Relaxed point defects in AlC3Si3N (P3m1)

Each is one defect in a periodic cell, named by the atoms that it adds and removes. Nearby atoms may have rearranged, and its site needn't be the most stable one. Unless it was free, the lattice is the bulk crystal's, which may come from another functional.

B in place of one C atom (Al12BC35N12Si36, charge +1), relaxed in HSE06:
96
Lattice="0 0 10.0868 9.2442 5.3371 0 0 10.6743 0" pbc="T T T"
Al 7.698 4.444 0.004
Al 1.542 4.456 0.004
Al 4.629 4.452 0.004
Al 0.001 7.109 0.004
Al 3.083 7.109 0.005
Al 6.157 7.119 0.003
Al 4.631 9.78 0.004
Al 7.699 9.789 0.004
Al 6.17 12.456 0.004
C 3.094 1.786 1.998
C 1.542 4.448 1.983
C 4.627 4.449 1.98
C 7.703 4.447 1.982
C 0.003 7.114 1.979
C 3.081 7.113 1.981
C 6.162 7.119 1.979
C 9.233 7.123 2
C 1.541 9.772 2.001
C 4.623 9.785 1.983
C 7.702 9.785 1.98
C 6.167 12.456 1.98
Si 1.541 0.89 2.249
Si 3.086 3.588 2.588
Si 6.162 3.557 2.584
Si 1.541 6.228 2.584
Si 4.623 6.227 2.581
Si 7.675 6.214 2.588
Si 3.107 8.877 2.589
Si 6.165 8.894 2.583
Si 9.242 8.926 2.589
Si 4.651 11.552 2.588
Si 7.705 11.564 2.581
Si 9.219 14.215 2.588
C 3.11 3.595 4.498
C 6.17 3.562 4.504
C 1.542 6.219 4.503
C 4.623 6.227 4.5
C 7.659 6.232 4.498
C 3.101 8.852 4.499
C 6.157 8.9 4.502
C 9.218 8.932 4.499
C 4.67 11.569 4.498
C 7.705 11.563 4.5
C 9.227 14.19 4.498
B 1.541 0.889 4.736
Si 1.543 4.444 5.099
Si 4.643 4.466 5.1
Si 3.089 7.09 5.101
Si 6.139 7.125 5.1
Si 9.144 7.175 5.097
Si 1.542 9.668 5.098
Si 4.62 9.787 5.099
Si 7.686 9.802 5.101
Si 9.24 12.427 5.1
Si 3.184 12.511 5.096
Si 6.19 12.461 5.101
Si 7.709 15.124 5.099
C 3.094 1.785 7.036
C 1.542 4.448 7.019
C 7.704 4.447 7.019
C 4.627 4.452 7.021
C 0 7.111 7.021
C 3.084 7.111 7.022
C 6.159 7.118 7.021
C 9.235 7.122 7.037
C 1.542 9.771 7.038
C 4.624 9.785 7.019
C 7.701 9.789 7.022
C 6.169 12.455 7.022
Si 1.542 0.889 7.594
Si 3.085 3.57 7.609
Si 6.163 3.558 7.611
Si 1.541 6.227 7.611
Si 4.623 6.227 7.616
Si 7.692 6.223 7.609
Si 3.092 8.887 7.61
Si 6.164 8.895 7.611
Si 9.243 8.907 7.61
Si 4.635 11.559 7.609
Si 7.704 11.564 7.616
Si 9.236 14.224 7.609
N 1.541 0.889 9.399
N 0.001 3.563 9.399
N 3.082 3.563 9.398
N 6.163 3.557 9.394
N 1.542 6.228 9.393
N 4.622 6.227 9.397
N 7.7 6.224 9.398
N 3.087 8.892 9.399
N 6.165 8.895 9.393
N 4.628 11.561 9.398
N 7.704 11.564 9.397
N 9.24 14.229 9.398
Al 3.101 1.79 10.049
Al 9.227 7.127 10.05
Al 1.541 9.763 10.05

B in place of one C atom (Al12BC35N12Si36, atomic moments summing to 0.5 μB), relaxed in HSE06:
96
Lattice="0 0 10.0868 9.2442 5.3371 0 0 10.6743 0" pbc="T T T"
C 3.094 1.789 1.965
C 7.701 4.449 1.976
C 1.54 4.451 1.976
C 4.625 4.451 1.97
C 0 7.115 1.97
C 3.08 7.115 1.97
C 6.158 7.121 1.969
C 9.228 7.128 1.963
C 1.54 9.773 1.968
C 4.623 9.786 1.976
C 7.699 9.79 1.969
C 6.164 12.458 1.97
Si 1.536 0.895 2.442
Si 3.084 3.572 2.572
Si 6.16 3.559 2.573
Si 1.539 6.23 2.573
Si 4.62 6.228 2.568
Si 7.689 6.226 2.571
Si 3.088 8.888 2.574
Si 6.162 8.896 2.572
Si 9.237 8.91 2.572
Si 4.632 11.563 2.573
Si 7.702 11.566 2.568
Si 9.234 14.225 2.574
C 3.101 3.592 4.488
C 6.166 3.562 4.493
C 1.539 6.222 4.493
C 4.621 6.227 4.488
C 7.662 6.23 4.487
C 3.098 8.86 4.489
C 6.157 8.899 4.493
C 9.22 8.93 4.487
B 1.54 11.562 4.546
C 4.661 11.567 4.488
C 7.702 11.565 4.488
C 9.226 14.198 4.489
Si 3.143 1.815 5.08
Si 1.54 4.445 5.088
Si 4.634 4.462 5.087
Si 7.707 4.451 5.089
Si 3.086 7.1 5.088
Si 6.145 7.122 5.087
Si 9.181 7.153 5.076
Si 1.541 9.714 5.083
Si 4.618 9.788 5.089
Si 7.69 9.799 5.087
Si 9.239 12.438 5.088
Si 6.18 12.459 5.088
C 3.094 1.787 7.019
C 1.54 4.449 7.012
C 7.704 4.449 7.012
C 4.625 4.452 7.01
C 3.082 7.112 7.011
C 6.157 7.119 7.01
C 9.232 7.125 7.016
C 1.541 9.77 7.02
C 4.621 9.786 7.013
C 7.699 9.79 7.01
C 9.243 12.45 7.01
C 6.168 12.457 7.01
Si 1.539 0.89 7.572
Si 3.083 3.563 7.599
Si 6.162 3.56 7.602
Si 1.539 6.228 7.602
Si 4.621 6.227 7.604
Si 7.697 6.229 7.598
Si 3.082 8.89 7.601
Si 6.161 8.896 7.602
Si 9.239 8.901 7.598
Si 4.627 11.566 7.6
Si 7.702 11.565 7.604
Si 9.242 14.228 7.6
N 1.539 0.892 9.372
N 0 3.565 9.385
N 3.079 3.565 9.386
N 6.162 3.559 9.386
N 1.54 6.229 9.386
N 4.621 6.228 9.386
N 7.699 6.225 9.385
N 3.085 8.895 9.387
N 6.162 8.897 9.385
N 4.625 11.562 9.386
N 7.702 11.566 9.386
N 9.239 14.232 9.387
Al 3.084 1.783 10.058
Al 7.7 4.448 10.084
Al 1.54 4.453 10.084
Al 4.623 4.451 10.08
Al 3.082 7.115 10.081
Al 6.16 7.118 10.08
Al 9.239 7.121 10.056
Al 1.54 9.783 10.058
Al 4.624 9.785 10.084
Al 7.701 9.788 10.08
Al 6.164 12.455 10.081
Al 9.243 12.453 10.081

B in place of one C atom (Al12BC35N12Si36, charge +3), relaxed in HSE06:
96
Lattice="0 0 10.0868 9.2442 5.3371 0 0 10.6743 0" pbc="T T T"
C 7.708 4.45 1.974
C 1.547 4.454 1.972
C 4.632 4.453 1.967
C 0.007 7.118 1.969
C 3.086 7.115 1.97
C 6.171 7.12 1.969
C 9.24 7.126 2
C 1.547 9.772 1.998
C 4.632 9.783 1.972
C 7.708 9.786 1.969
C 3.109 12.467 1.985
C 6.173 12.457 1.967
Si 1.562 11.571 2.236
Si 0.014 3.593 2.577
Si 3.099 3.597 2.575
Si 1.553 6.236 2.575
Si 4.638 6.234 2.568
Si 7.691 6.219 2.58
Si 3.12 8.885 2.576
Si 6.182 8.897 2.575
Si 4.667 11.554 2.574
Si 7.72 11.569 2.568
Si 6.174 14.235 2.571
Si 9.231 14.22 2.58
C 3.109 3.603 4.482
C 6.165 3.56 4.484
C 1.539 6.226 4.489
C 4.623 6.24 4.48
C 7.66 6.224 4.485
C 3.095 8.882 4.482
C 6.161 8.894 4.49
C 9.241 8.913 4.483
C 4.67 11.562 4.481
C 7.712 11.554 4.481
C 9.217 14.192 4.486
B 1.564 11.572 4.678
Si 3.19 1.849 5.1
Si 1.541 4.446 5.108
Si 7.684 4.438 5.109
Si 4.629 4.467 5.107
Si 3.068 7.091 5.111
Si 6.124 7.124 5.112
Si 9.1 7.165 5.122
Si 1.503 9.643 5.119
Si 4.615 9.788 5.109
Si 7.671 9.791 5.112
Si 9.228 12.419 5.11
Si 6.177 12.455 5.106
C 3.091 1.784 7.024
C 1.54 4.451 7.011
C 4.623 4.452 7.011
C 3.08 7.112 7.011
C 6.159 7.118 7.014
C 9.231 7.118 7.019
C 1.536 9.773 7.021
C 4.624 9.783 7.012
C 7.701 9.785 7.012
C 9.241 12.449 7.014
C 6.168 12.453 7.01
C 7.701 15.119 7.012
Si 1.545 0.892 7.594
Si 0.003 3.574 7.609
Si 3.083 3.573 7.606
Si 6.161 3.558 7.607
Si 1.54 6.23 7.612
Si 4.623 6.228 7.613
Si 7.69 6.216 7.613
Si 3.096 8.888 7.608
Si 6.166 8.894 7.614
Si 4.639 11.558 7.605
Si 7.705 11.563 7.614
Si 9.231 14.225 7.613
N 1.544 0.891 9.389
N 0.003 3.56 9.389
N 3.083 3.565 9.387
N 6.162 3.558 9.382
N 1.541 6.229 9.386
N 4.623 6.228 9.386
N 7.7 6.223 9.392
N 3.085 8.896 9.388
N 6.165 8.895 9.387
N 4.628 11.561 9.387
N 7.705 11.563 9.387
N 9.24 14.23 9.393
Al 3.106 1.793 10.032
Al 9.229 7.125 10.036
Al 1.541 9.766 10.036
Al 7.695 4.442 10.079
Al 1.544 4.458 10.076
Al 4.631 4.453 10.074
Al 0 7.108 10.077
Al 3.084 7.11 10.075
Al 6.156 7.12 10.077
Al 4.632 9.781 10.076
Al 7.7 9.789 10.075
Al 6.172 12.457 10.074

B in place of one C atom (Al12BC35N12Si36, charge +2, atomic moments summing to 0.6 μB), relaxed in HSE06:
96
Lattice="0 0 10.0868 9.2442 5.3371 0 0 10.6743 0" pbc="T T T"
Al 7.695 4.442 0.005
Al 1.543 4.458 0.002
Al 4.629 4.453 0.003
Al 0 7.108 0.003
Al 3.083 7.11 0.003
Al 6.157 7.12 0.002
Al 4.633 9.78 0.002
Al 7.7 9.788 0.002
Al 6.171 12.456 0.003
C 3.101 1.79 1.996
C 1.545 4.453 1.983
C 4.627 4.451 1.98
C 0.004 7.116 1.979
C 3.085 7.117 1.982
C 6.167 7.118 1.979
C 9.236 7.122 2.005
C 1.543 9.771 2.004
C 4.63 9.784 1.982
C 7.708 9.785 1.981
C 6.168 12.455 1.98
C 7.703 15.12 1.985
Si 1.551 11.567 2.24
Si 0.006 3.589 2.582
Si 3.088 3.592 2.583
Si 1.545 6.234 2.58
Si 4.628 6.229 2.576
Si 7.68 6.212 2.585
Si 3.112 8.883 2.583
Si 6.173 8.894 2.579
Si 4.655 11.551 2.583
Si 7.709 11.565 2.576
Si 6.162 14.231 2.581
Si 9.221 14.216 2.586
C 3.111 3.602 4.494
C 6.167 3.56 4.5
C 1.541 6.221 4.499
C 4.622 6.238 4.495
C 7.658 6.225 4.496
C 3.094 8.875 4.494
C 6.159 8.897 4.498
C 9.234 8.915 4.494
C 4.671 11.567 4.494
C 7.71 11.554 4.495
C 9.218 14.188 4.496
B 1.562 11.571 4.707
Si 3.195 1.85 5.103
Si 1.545 4.446 5.107
Si 4.638 4.47 5.107
Si 3.076 7.092 5.111
Si 6.131 7.128 5.11
Si 9.11 7.166 5.121
Si 1.511 9.646 5.118
Si 4.62 9.79 5.107
Si 7.679 9.792 5.112
Si 9.236 12.419 5.108
Si 6.187 12.457 5.107
Si 7.694 15.116 5.109
C 3.095 1.787 7.033
C 1.543 4.448 7.018
C 7.7 4.445 7.02
C 4.627 4.453 7.019
C 3.082 7.114 7.021
C 6.158 7.118 7.021
C 9.233 7.118 7.032
C 1.536 9.772 7.032
C 4.624 9.786 7.018
C 7.702 9.785 7.021
C 9.243 12.447 7.02
C 6.169 12.453 7.019
Si 0.002 3.573 7.612
Si 3.086 3.573 7.613
Si 6.16 3.556 7.615
Si 1.54 6.227 7.614
Si 4.622 6.227 7.619
Si 7.687 6.217 7.615
Si 3.095 8.889 7.612
Si 6.163 8.894 7.614
Si 1.547 11.565 7.597
Si 4.637 11.559 7.613
Si 7.704 11.563 7.619
Si 9.228 14.221 7.615
N 1.542 0.889 9.396
N 0.002 3.56 9.397
N 3.082 3.564 9.398
N 6.162 3.557 9.394
N 1.542 6.229 9.393
N 4.622 6.228 9.396
N 7.701 6.223 9.399
N 3.085 8.895 9.397
N 6.166 8.894 9.392
N 4.628 11.561 9.398
N 7.705 11.562 9.396
N 9.24 14.23 9.399
Al 3.103 1.791 10.045
Al 9.228 7.125 10.049
Al 1.541 9.764 10.048
